Relaxed structures: PtTeS on Mo0.5W0.5Se2

In the stack, the two sheets are strained by up to about 3% to share a cell.

The stack (Mo8Pt13S13Se32Te13W8), relaxed in r2SCAN+rVV10:
87
Lattice="13.3859 0 0 6.693 11.5932 0 0 0 23.327" pbc="T T F"
Se 3.349 1.934 7.016
Se 6.692 1.934 7.018
Se 10.038 1.937 7.013
Se 13.387 1.934 7.011
Se 5.02 4.828 7.016
Se 8.366 4.83 7.015
Se 11.713 4.831 7.012
Se 15.061 4.829 7.013
Se 6.692 7.73 7.017
Se 10.04 7.73 7.018
Se 13.386 7.732 7.018
Se 16.731 7.73 7.018
Se 8.367 10.623 7.011
Se 11.713 10.624 7.015
Se 15.057 10.625 7.013
Se 18.404 10.624 7.009
W 1.676 2.904 8.66
W 5.02 2.905 8.668
W 8.365 2.908 8.664
W 11.716 2.907 8.657
Mo 3.347 5.79 8.667
Mo 6.692 5.79 8.667
Mo 10.041 5.79 8.666
Mo 13.39 5.791 8.664
W 8.365 8.698 8.664
W 11.712 8.701 8.668
W 15.058 8.704 8.666
W 18.402 8.702 8.662
Mo 6.692 11.584 8.654
Mo 10.039 11.583 8.662
Mo 13.384 11.588 8.666
Mo 16.729 11.59 8.657
Se 3.346 1.926 10.31
Se 6.695 1.937 10.317
Se 10.045 1.94 10.302
Se 13.389 1.929 10.295
Se 5.02 4.827 10.323
Se 8.37 4.831 10.32
Se 11.723 4.827 10.312
Se 15.063 4.823 10.316
Se 6.687 7.732 10.313
Se 10.039 7.729 10.318
Se 13.387 7.731 10.318
Se 16.728 7.735 10.315
Se 8.359 10.619 10.308
Se 11.709 10.622 10.321
Se 15.058 10.633 10.315
Se 18.398 10.631 10.302
S 5.974 0.466 13.648
S 7 4.033 13.647
S 4.433 6.706 13.648
S 11.637 8.495 13.646
S 15.242 9.376 13.649
S 9.571 1.353 13.659
S 13.178 2.257 13.664
S 3.401 3.15 13.651
S 10.596 4.928 13.652
S 14.205 5.822 13.65
S 8.038 7.599 13.651
S 18.851 10.27 13.661
S 9.072 11.175 13.656
Pt 0.311 0.17 14.881
Pt 3.915 1.063 14.878
Pt 7.516 1.952 14.879
Pt 11.12 2.846 14.881
Pt 14.726 3.74 14.879
Pt 4.944 4.629 14.879
Pt 8.547 5.52 14.879
Pt 12.151 6.414 14.877
Pt 15.755 7.305 14.877
Pt 5.975 8.194 14.879
Pt 9.58 9.087 14.877
Pt 13.18 9.979 14.876
Pt 16.784 10.87 14.879
Te 11.636 0.764 16.352
Te 1.857 1.659 16.353
Te 5.459 2.55 16.356
Te 9.059 3.44 16.355
Te 12.666 4.333 16.352
Te 16.272 5.223 16.355
Te 6.488 6.114 16.358
Te 10.09 7.007 16.353
Te 13.696 7.898 16.352
Te 17.301 8.788 16.353
Te 7.519 9.681 16.353
Te 11.123 10.575 16.352
Te 14.725 11.466 16.353
